Relaxed structures: Fm-3m PbSe(111) on R-3c Ga2O3(0001)

4 cells of PbSe(111) on 3 of Ga2O3(0001), with [01-1] along [10-10]; the film is strained by −0.6% and −0.6% in the plane and +0.9% along its normal. The learned potential PET-MAD placed the film on the substrate, for up to three pairs of terminations. DFT then relaxed up to 6 Å on each side of the interface, with the rest of the substrate held and the rest of the film rigid, and the same atoms of each slab alone.

The strained slab of Fm-3m PbSe(111) alone (28 Pb and 28 Se atoms), relaxed in r2SCAN+rVV10:
56
Lattice="0 8.6351 0 -7.4782 -4.3175 0 0 0 38.4" pbc="T T F"
Pb -2.118 2.091 7.056
Pb -5.858 4.25 7.056
Se -7.061 -2.151 8.378
Se -3.322 4.325 8.378
Se -3.289 0.066 8.499
Se -7.028 2.224 8.499
Pb -0.848 -0.024 10.167
Pb -4.587 2.134 10.167
Pb -4.565 -2.144 10.351
Pb -0.826 4.332 10.351
Se -5.814 0.01 12.012
Se -2.074 6.486 12.012
Se -2.035 2.238 12.087
Se -5.774 4.397 12.087
Pb -7.043 -2.12 13.837
Pb -3.304 0.039 13.837
Pb -7.043 2.198 13.837
Pb -3.304 4.356 13.837
Se -4.551 -2.12 15.626
Se -0.812 0.039 15.626
Se -4.551 2.198 15.626
Se -0.812 4.356 15.626
Pb -5.797 0.039 17.415
Pb -2.058 2.198 17.415
Pb -5.797 4.356 17.415
Pb -2.058 6.515 17.415
Se -7.043 -2.12 19.204
Se -3.304 0.039 19.204
Se -7.043 2.198 19.204
Se -3.304 4.356 19.204
Pb -4.551 -2.12 20.993
Pb -0.812 0.039 20.993
Pb -4.551 2.198 20.993
Pb -0.812 4.356 20.993
Se -5.797 0.039 22.782
Se -2.058 2.198 22.782
Se -5.797 4.356 22.782
Se -2.058 6.515 22.782
Pb -7.043 -2.12 24.572
Pb -3.304 0.039 24.572
Pb -7.043 2.198 24.572
Pb -3.304 4.356 24.572
Se -0.837 -0.007 26.32
Se -4.576 2.152 26.32
Se -4.522 -2.073 26.399
Se -0.783 4.403 26.399
Pb -5.788 0.054 28.094
Pb -2.048 6.53 28.094
Pb -2.027 2.249 28.234
Pb -5.766 4.408 28.234
Se -7.073 -2.171 29.915
Se -3.334 4.306 29.915
Se -3.254 0.122 30.058
Se -6.993 2.281 30.058
Pb -0.742 0.16 31.431
Pb -4.481 2.318 31.431
